Relaxed structures from a DFT study of these cases:
- Ti in place of one Si atom in the top plane of the Si-terminated IrSi(011) surface; axes b < a < c
- Ti in place of one Si atom 1.5 Å below the Si-terminated IrSi(011) surface; axes b < a < c
- Ti in place of one Si atom 2.7 Å below the Si-terminated IrSi(011) surface; axes b < a < c
- Ti in place of one Si atom 4.5 Å below the Si-terminated IrSi(011) surface; axes b < a < c

They can include metastable forms, forms that only their symmetry keeps from distorting, and reference structures, such as a clean host or a free molecule. Many lattices were held, and may come from another functional. Learned potentials proposed many of the starting structures, and made any amorphous part.

A slab (32 Ir, 31 Si and 1 Ti atoms), relaxed in rev-vdW-DF2 with the first 20 atoms held:
64
Lattice="9.0045 0 0 -2.1388 8.7468 0 0 0 24.1" pbc="T T F"
Si 1.628 0.965 5.5
Si 7.384 2.563 5.5
Si 5.061 5.339 5.5
Si 1.812 6.936 5.5
Ir 3.87 0.513 6.288
Ir 8.356 0.492 6.288
Ir 2.784 4.865 6.288
Ir 7.303 4.887 6.288
Ir 0.675 2.987 6.55
Ir 5.194 3.008 6.55
Ir -0.377 7.381 6.55
Ir 4.108 7.36 6.55
Si 6.166 0.937 7.338
Si 2.918 2.535 7.338
Si 0.594 5.311 7.338
Si 6.351 6.908 7.338
Si 2.835 0.018 8.418
Si 8.591 1.615 8.418
Si 6.268 4.391 8.418
Si 3.02 5.989 8.418
Ir 4.001 3.908 9.231
Ir -1.574 8.282 9.239
Ir 2.954 8.302 9.242
Ir -0.478 3.928 9.25
Ir 1.886 2.021 9.463
Ir 6.413 2.061 9.456
Ir 0.842 6.431 9.476
Ir 5.317 6.405 9.461
Si 4.147 1.594 10.224
Si 1.804 4.342 10.234
Si -1.436 5.963 10.247
Si 5.234 8.728 10.246
Si 0.745 0.688 11.345
Si 7.429 3.472 11.345
Si 4.193 5.087 11.329
Si 1.856 7.845 11.338
Ir 0.672 3.008 12.125
Ir 5.147 3.01 12.117
Ir -0.424 7.379 12.149
Ir 4.102 7.405 12.13
Ir 3.046 1.118 12.289
Ir 7.555 1.149 12.34
Ir 1.985 5.531 12.313
Ir 6.478 5.492 12.331
Si 5.277 0.701 13.149
Si 2.942 3.434 13.084
Si -0.266 5.047 13.146
Si 6.385 7.821 13.161
Si -0.398 2.488 14.305
Si 5.408 4.148 14.294
Si 3.048 6.876 14.275
Si -0.121 8.498 14.306
Ir 1.898 2.128 14.896
Ir 6.325 2.001 14.996
Ir 0.792 6.301 14.978
Ir 5.372 6.475 14.961
Ir 3.149 4.608 15.113
Ir 4.224 0.162 15.2
Ir 8.808 0.213 15.228
Ir 7.662 4.515 15.172
Si 4.111 2.541 15.831
Si 4.348 8.464 15.813
Si -1.379 6.857 15.851
Ti 0.877 4.04 16.204

A slab (32 Ir, 31 Si and 1 Ti atoms), relaxed in rev-vdW-DF2 with the first 20 atoms held:
64
Lattice="9.0045 0 0 -2.1388 8.7468 0 0 0 24.1" pbc="T T F"
Si 1.628 0.965 5.5
Si 7.384 2.563 5.5
Si 5.061 5.339 5.5
Si 1.812 6.936 5.5
Ir 3.87 0.513 6.288
Ir 8.356 0.492 6.288
Ir 2.784 4.865 6.288
Ir 7.303 4.887 6.288
Ir 0.675 2.987 6.55
Ir 5.194 3.008 6.55
Ir -0.377 7.381 6.55
Ir 4.108 7.36 6.55
Si 6.166 0.937 7.338
Si 2.918 2.535 7.338
Si 0.594 5.311 7.338
Si 6.351 6.908 7.338
Si 2.835 0.018 8.418
Si 8.591 1.615 8.418
Si 6.268 4.391 8.418
Si 3.02 5.989 8.418
Ir -0.474 3.929 9.226
Ir -1.573 8.281 9.234
Ir 2.953 8.315 9.213
Ir 4.002 3.926 9.264
Ir 6.424 2.069 9.447
Ir 0.844 6.437 9.417
Ir 1.898 2.045 9.475
Ir 5.304 6.416 9.459
Si 4.173 1.595 10.206
Si 7.554 5.917 10.186
Si 1.803 4.388 10.291
Si 5.223 8.727 10.268
Si 0.757 0.729 11.338
Si 1.931 7.821 11.341
Si 7.494 3.446 11.361
Si 4.224 5.068 11.377
Ir -0.42 7.355 11.903
Ir 5.2 2.99 12.125
Ir 0.708 3.02 12.162
Ir 4.124 7.367 12.222
Ir 3.054 1.139 12.254
Ir 6.543 5.479 12.326
Ir 7.59 1.11 12.369
Ir 2.023 5.511 12.442
Si 3.036 3.415 13.22
Si 6.476 7.783 13.181
Si 5.282 0.658 13.277
Si -0.225 5.081 13.269
Ti 0.248 8.18 14.16
Si -0.093 2.288 14.323
Si 5.738 3.971 14.31
Si 3.314 6.666 14.405
Ir 2.258 1.872 15.046
Ir 6.654 1.803 15.106
Ir 5.662 6.287 15.08
Ir 0.159 0.011 15.246
Ir 3.514 4.399 15.315
Ir 1.108 6.146 15.315
Ir -1.037 4.312 15.366
Ir 2.389 8.694 15.472
Si 4.49 2.331 15.907
Si 1.228 3.807 15.931
Si -1.105 6.668 15.946
Si 4.699 8.293 15.87

A slab (32 Ir, 31 Si and 1 Ti atoms), relaxed in rev-vdW-DF2 with the first 20 atoms held:
64
Lattice="9.0045 0 0 -2.1388 8.7468 0 0 0 24.1" pbc="T T F"
Si 1.628 0.965 5.5
Si 7.384 2.563 5.5
Si 5.061 5.339 5.5
Si 1.812 6.936 5.5
Ir 3.87 0.513 6.288
Ir 8.356 0.492 6.288
Ir 2.784 4.865 6.288
Ir 7.303 4.887 6.288
Ir 0.675 2.987 6.55
Ir 5.194 3.008 6.55
Ir -0.377 7.381 6.55
Ir 4.108 7.36 6.55
Si 6.166 0.937 7.338
Si 2.918 2.535 7.338
Si 0.594 5.311 7.338
Si 6.351 6.908 7.338
Si 2.835 0.018 8.418
Si 8.591 1.615 8.418
Si 6.268 4.391 8.418
Si 3.02 5.989 8.418
Ir -0.488 3.924 9.245
Ir 4.005 3.9 9.219
Ir -1.574 8.268 9.227
Ir 2.943 8.313 9.243
Ir 1.879 2.026 9.429
Ir 6.401 2.055 9.483
Ir 0.842 6.431 9.455
Ir 5.314 6.393 9.455
Si 1.826 4.336 10.209
Si 5.243 8.713 10.236
Si 4.113 1.602 10.286
Si -1.438 5.956 10.261
Si 0.8 0.677 11.332
Si 7.406 3.443 11.348
Si 1.883 7.871 11.344
Si 4.209 5.034 11.351
Ir 0.678 3.022 11.992
Ir -0.391 7.368 12.116
Ir 4.127 7.372 12.116
Ir 5.144 3.004 12.213
Ir 1.985 5.562 12.241
Ir 7.6 1.115 12.319
Ir 3.091 1.101 12.416
Ir 6.531 5.464 12.373
Si 5.355 0.647 13.211
Si -0.214 5.014 13.175
Si 6.426 7.776 13.193
Ti 2.9 3.527 13.418
Si -0.055 2.304 14.251
Si 3.295 6.605 14.307
Si 0.106 8.322 14.324
Si 5.65 3.964 14.379
Ir 6.639 1.799 15.043
Ir 1.053 6.147 15.047
Ir 5.6 6.271 15.118
Ir 0.028 0.035 15.279
Ir 2.178 1.862 15.27
Ir 7.919 4.327 15.258
Ir 2.343 8.7 15.284
Ir 3.489 4.42 15.567
Si -1.14 6.681 15.836
Si 4.59 8.266 15.847
Si 4.478 2.283 15.91
Si 1.139 3.885 15.936

A slab (32 Ir, 31 Si and 1 Ti atoms), relaxed in rev-vdW-DF2 with the first 20 atoms held:
64
Lattice="9.0045 0 0 -2.1388 8.7468 0 0 0 24.1" pbc="T T F"
Si 1.628 0.965 5.5
Si 7.384 2.563 5.5
Si 5.061 5.339 5.5
Si 1.812 6.936 5.5
Ir 3.87 0.513 6.288
Ir 8.356 0.492 6.288
Ir 2.784 4.865 6.288
Ir 7.303 4.887 6.288
Ir 0.675 2.987 6.55
Ir 5.194 3.008 6.55
Ir -0.377 7.381 6.55
Ir 4.108 7.36 6.55
Si 6.166 0.937 7.338
Si 2.918 2.535 7.338
Si 0.594 5.311 7.338
Si 6.351 6.908 7.338
Si 2.835 0.018 8.418
Si 8.591 1.615 8.418
Si 6.268 4.391 8.418
Si 3.02 5.989 8.418
Ir -1.609 8.28 9.088
Ir -0.503 3.932 9.214
Ir 3.997 3.92 9.224
Ir 2.918 8.301 9.252
Ir 6.385 2.044 9.449
Ir 1.852 2.062 9.403
Ir 5.327 6.399 9.45
Ir 0.814 6.443 9.47
Si 1.833 4.368 10.327
Si 5.278 8.723 10.303
Si 4.086 1.55 10.397
Si -1.419 5.948 10.351
Ti 1.174 0.317 11.299
Si 7.752 3.215 11.369
Si 4.509 4.812 11.39
Si 2.171 7.593 11.411
Ir 5.498 2.739 12.288
Ir 1.001 2.756 12.257
Ir 4.424 7.129 12.262
Ir 7.966 0.842 12.437
Ir -0.022 7.046 12.404
Ir 2.344 5.219 12.493
Ir 6.838 5.227 12.493
Ir 3.416 0.829 12.631
Si 5.694 0.423 13.267
Si 3.293 3.182 13.323
Si 0.059 4.74 13.298
Si 6.73 7.55 13.319
Si 0.045 2.157 14.43
Si 5.823 3.85 14.444
Si 3.449 6.537 14.429
Si 0.233 8.224 14.509
Ir 6.766 1.686 15.089
Ir 1.172 6.056 15.125
Ir 5.764 6.166 15.147
Ir 2.334 1.795 15.194
Ir 2.488 8.605 15.32
Ir -0.943 4.212 15.359
Ir 3.617 4.296 15.393
Ir -1.969 8.666 15.415
Si 4.733 8.159 15.947
Si 4.602 2.201 15.964
Si 1.314 3.788 15.973
Si -1.002 6.558 15.986
